Relaxed structures: Fd-3m NdPt2(110) on F-43m ZnS(110)

1 cell of NdPt2(110) on 2 of ZnS(110), with [1-10] along [001]; the film is strained by −1.9% and −1.9% in the plane and +2.3% along its normal. The learned potential PET-MAD placed the film on the substrate, for up to three pairs of terminations. DFT then relaxed up to 6 Å on each side of the interface, with the rest of the substrate held and the rest of the film rigid, and the same atoms of each slab alone.

The interface (10 Nd, 20 Pt, 20 S and 20 Zn atoms), relaxed in r2SCAN+rVV10:
70
Lattice="0 5.3705 0 -7.595 0 0 0 0 46.08" pbc="T T F"
S -3.799 4.121 6.778
S -0.002 4.121 6.778
Zn -5.699 3.067 7.343
Zn -1.902 3.067 7.343
Zn -7.593 5.366 8.718
Zn -3.796 5.366 8.718
S -5.695 1.343 8.819
S -1.898 1.343 8.819
Zn -5.695 2.696 10.726
Zn -1.898 2.696 10.726
S -7.594 4.047 10.676
S -3.796 4.047 10.676
Zn -3.798 0 12.596
Zn 0 0 12.596
S -5.696 1.343 12.596
S -1.899 1.343 12.596
Zn -5.696 2.685 14.495
Zn -1.899 2.685 14.495
S -3.798 4.028 14.495
S 0 4.028 14.495
Zn -3.798 0 16.394
Zn 0 0 16.394
S -5.696 1.343 16.394
S -1.899 1.343 16.394
Zn -5.696 2.685 18.293
Zn -1.899 2.685 18.293
S -3.798 4.028 18.293
S 0 4.028 18.293
Zn -3.805 0.072 20.13
S -5.748 1.323 20.183
S -1.869 1.318 20.167
Zn -0.022 5.27 20.299
S -3.743 4.005 21.92
Zn -1.846 2.613 22.049
Zn -5.743 2.778 21.983
S -0.046 4.059 22.315
Zn -4.114 5.143 23.836
S -5.319 1.7 23.961
S -1.896 1.369 24.114
Zn -7.293 1.207 24.88
Nd -1.5 3.977 25.27
Pt -4.626 3.932 25.891
Nd -3.984 1.251 26.775
Pt -6.937 2.589 26.989
Pt -6.991 5.257 26.951
Pt -1.371 1.268 28.234
Pt -5.269 3.997 28.51
Nd -0.693 3.947 29.339
Nd -6.143 1.29 29.718
Pt -3.305 2.597 29.714
Pt -3.299 5.312 29.731
Pt -1.369 1.266 31.088
Pt -5.13 3.959 31.156
Nd -4.211 1.272 32.458
Pt -7.04 2.614 32.456
Nd -2.271 3.955 32.459
Pt -7.037 5.3 32.456
Pt -5.113 3.955 33.823
Pt -1.328 1.268 33.909
Nd -6.092 1.269 35.254
Pt -3.256 2.601 35.309
Pt -3.249 5.303 35.314
Nd -0.591 3.955 35.372
Pt -5.194 3.953 36.563
Pt -1.7 1.275 37.114
Pt -7.099 2.599 37.91
Pt -7.096 5.321 37.907
Nd -4.366 1.277 38.369
Nd -1.934 3.96 38.728
Pt -4.806 3.962 39.194

The strained slab of Fd-3m NdPt2(110) alone (10 Nd and 20 Pt atoms), relaxed in r2SCAN+rVV10:
30
Lattice="0 5.3705 0 -7.595 0 0 0 0 26.88" pbc="T T F"
Pt -4.978 3.887 6.797
Nd -2.258 3.887 7.733
Nd -4.49 1.202 7.776
Pt -7.185 2.534 8.114
Pt -7.184 5.238 8.115
Pt -1.718 1.2 8.954
Pt -5.281 3.885 9.418
Nd -6.163 1.199 10.736
Pt -3.327 2.534 10.659
Nd -0.556 3.884 10.7
Pt -3.325 5.232 10.659
Pt -1.406 1.199 12.035
Pt -5.172 3.884 12.114
Pt -7.104 5.228 13.449
Nd -4.279 1.201 13.452
Pt -7.108 2.543 13.45
Nd -2.338 3.883 13.453
Pt -5.181 3.884 14.817
Pt -1.396 1.197 14.903
Nd -6.16 1.198 16.248
Pt -3.324 2.53 16.303
Pt -3.316 5.231 16.308
Nd -0.659 3.883 16.366
Pt -5.262 3.881 17.557
Pt -1.767 1.203 18.108
Pt -7.167 2.528 18.904
Pt -7.164 5.249 18.901
Nd -4.433 1.205 19.363
Nd -2.001 3.889 19.722
Pt -4.873 3.891 20.188

The interface (10 Nd, 20 Pt, 20 S and 20 Zn atoms), relaxed in r2SCAN+rVV10:
70
Lattice="0 5.3705 0 -7.595 0 0 0 0 46.08" pbc="T T F"
S -3.799 4.121 6.766
S -0.002 4.121 6.766
Zn -5.699 3.067 7.332
Zn -1.902 3.067 7.332
Zn -7.593 5.366 8.707
Zn -3.796 5.366 8.707
S -5.695 1.343 8.808
S -1.898 1.343 8.808
Zn -5.695 2.696 10.714
Zn -1.898 2.696 10.714
S -7.594 4.047 10.665
S -3.796 4.047 10.665
Zn -3.798 0 12.585
Zn 0 0 12.585
S -5.696 1.343 12.585
S -1.899 1.343 12.585
Zn -5.696 2.685 14.484
Zn -1.899 2.685 14.484
S -3.798 4.028 14.484
S 0 4.028 14.484
Zn -3.798 0 16.383
Zn 0 0 16.383
S -5.696 1.343 16.383
S -1.899 1.343 16.383
Zn -5.696 2.685 18.281
Zn -1.899 2.685 18.281
S -3.798 4.028 18.281
S 0 4.028 18.281
Zn -7.569 0.024 20.151
Zn -3.816 0.013 20.184
S -1.895 1.337 20.185
S -5.693 1.376 20.208
Zn -1.88 2.73 22.027
S -7.573 4.075 22.049
S -3.8 4.033 22.074
Zn -5.685 2.656 22.183
Zn -0.001 0.129 23.864
S -5.585 1.382 24.133
S -1.718 1.749 24.153
Nd -3.332 4.905 24.709
Zn -6.508 4.703 25.826
Nd -0.188 2.075 26.639
Pt -4.61 0.898 26.932
Pt -4.577 3.473 26.885
Pt -2.646 2.208 28.204
Pt -6.451 4.859 28.295
Nd -3.359 4.882 29.202
Pt -0.706 0.855 29.607
Nd -5.508 2.177 29.593
Pt -0.702 3.506 29.613
Pt -2.627 2.186 31.005
Pt -6.467 4.87 31.031
Pt -4.567 0.847 32.336
Nd -7.392 2.188 32.338
Pt -4.563 3.533 32.335
Nd -1.737 4.876 32.337
Pt -2.666 2.188 33.735
Pt -6.462 4.872 33.736
Pt -0.769 0.845 35.099
Pt -0.766 3.531 35.1
Nd -5.636 2.189 35.281
Nd -3.505 4.874 35.279
Pt -2.619 2.187 36.502
Pt -6.517 4.873 36.512
Pt -4.564 0.85 37.858
Pt -4.564 3.536 37.86
Nd -7.125 2.198 38.894
Nd -1.996 4.885 38.871
Pt -2.481 2.198 39.157
Pt -6.638 4.882 39.17

The strained slab of Fd-3m NdPt2(110) alone (10 Nd and 20 Pt atoms), relaxed in r2SCAN+rVV10:
30
Lattice="0 5.3705 0 -7.595 0 0 0 0 25.92" pbc="T T F"
Nd -7.197 2.288 6.885
Nd -1.888 4.973 6.881
Pt -4.542 0.946 7.321
Pt -4.54 3.631 7.321
Pt -2.38 2.287 8.069
Pt -6.703 4.972 8.058
Pt -0.739 0.942 9.704
Pt -0.736 3.627 9.704
Nd -5.545 2.285 9.803
Nd -3.527 4.971 9.803
Pt -2.627 2.286 11.12
Pt -6.444 4.971 11.121
Pt -4.536 0.945 12.494
Nd -7.362 2.285 12.497
Pt -4.533 3.631 12.493
Nd -1.707 4.973 12.496
Pt -2.636 2.286 13.894
Pt -6.432 4.97 13.895
Pt -0.739 0.942 15.257
Pt -0.736 3.628 15.259
Nd -5.605 2.287 15.44
Nd -3.475 4.971 15.438
Pt -2.589 2.285 16.66
Pt -6.486 4.97 16.671
Pt -4.533 0.948 18.017
Pt -4.533 3.634 18.019
Nd -1.965 4.982 19.03
Nd -7.094 2.296 19.053
Pt -2.451 2.296 19.316
Pt -6.608 4.98 19.329

The interface (10 Nd, 20 Pt, 20 S and 20 Zn atoms), relaxed in r2SCAN+rVV10:
70
Lattice="0 5.3705 0 -7.595 0 0 0 0 46.08" pbc="T T F"
S -3.799 4.121 7.12
S -0.002 4.121 7.12
Zn -5.699 3.067 7.686
Zn -1.902 3.067 7.686
Zn -7.593 5.366 9.061
Zn -3.796 5.366 9.061
S -5.695 1.343 9.162
S -1.898 1.343 9.162
S -7.594 4.047 11.019
S -3.796 4.047 11.019
Zn -5.695 2.696 11.069
Zn -1.898 2.696 11.069
Zn -3.798 0 12.939
Zn 0 0 12.939
S -5.696 1.343 12.939
S -1.899 1.343 12.939
Zn -5.696 2.685 14.838
Zn -1.899 2.685 14.838
S -3.798 4.028 14.838
S 0 4.028 14.838
Zn -3.798 0 16.737
Zn 0 0 16.737
S -5.696 1.343 16.737
S -1.899 1.343 16.737
Zn -5.696 2.685 18.635
Zn -1.899 2.685 18.635
S -3.798 4.028 18.635
S 0 4.028 18.635
Zn -0.041 0.02 20.52
S -5.705 1.318 20.493
S -1.932 1.356 20.538
Zn -3.797 5.348 20.585
Zn -5.699 2.78 22.266
Zn -2.004 2.68 22.448
S -0.069 4.005 22.385
S -3.826 4.095 22.563
Zn -0.008 0.051 24.18
S -5.667 1.491 24.178
S -1.965 1.277 24.333
Zn -3.77 5.034 24.841
Pt -2.134 2.767 26.113
Pt -6.065 0.096 26.15
Nd -6.764 2.821 26.438
Nd -1.332 0.175 27.332
Pt -3.997 4.214 27.377
Pt -4.189 1.514 27.583
Pt -2.24 2.847 28.838
Pt -6.097 5.319 28.794
Nd -5.28 2.715 30.003
Nd -3.253 0.066 30.21
Pt -0.422 1.371 30.174
Pt -0.378 4.069 30.24
Pt -6.078 0.063 31.549
Pt -2.279 2.746 31.55
Pt -4.181 1.407 32.948
Pt -4.177 4.093 32.947
Nd -1.351 0.065 32.95
Nd -7.006 2.747 32.951
Pt -6.09 0.062 34.372
Pt -2.267 2.748 34.372
Nd -3.129 0.061 35.74
Nd -5.239 2.747 35.737
Pt -0.386 1.401 35.841
Pt -0.377 4.088 35.841
Pt -6.419 0.066 37.598
Pt -1.969 2.749 37.566
Pt -4.187 1.405 38.246
Pt -4.191 4.091 38.245
Nd -6.812 2.751 38.848
Nd -1.583 0.062 38.858

The strained slab of Fd-3m NdPt2(110) alone (10 Nd and 20 Pt atoms), relaxed in r2SCAN+rVV10:
30
Lattice="0 5.3705 0 -7.595 0 0 0 0 26.88" pbc="T T F"
Nd -6.65 2.825 6.926
Pt -6.166 0.138 7.373
Pt -1.881 2.823 7.531
Nd -1.237 0.138 8.557
Pt -4.186 1.482 8.64
Pt -4.191 4.157 8.638
Pt -6.117 0.136 10.042
Pt -2.401 2.823 10.116
Nd -5.414 2.821 11.109
Nd -3.339 0.136 11.409
Pt -0.504 1.467 11.451
Pt -0.504 4.175 11.452
Pt -6.182 0.136 12.789
Pt -2.382 2.82 12.791
Nd -1.455 0.138 14.191
Pt -4.284 1.48 14.189
Nd -7.11 2.821 14.192
Pt -4.281 4.166 14.188
Pt -6.193 0.135 15.613
Pt -2.371 2.821 15.613
Nd -3.233 0.134 16.981
Nd -5.343 2.82 16.978
Pt -0.489 1.475 17.082
Pt -0.481 4.161 17.082
Pt -6.522 0.14 18.839
Pt -2.072 2.822 18.807
Pt -4.29 1.478 19.487
Pt -4.295 4.164 19.486
Nd -1.687 0.136 20.099
Nd -6.916 2.824 20.089
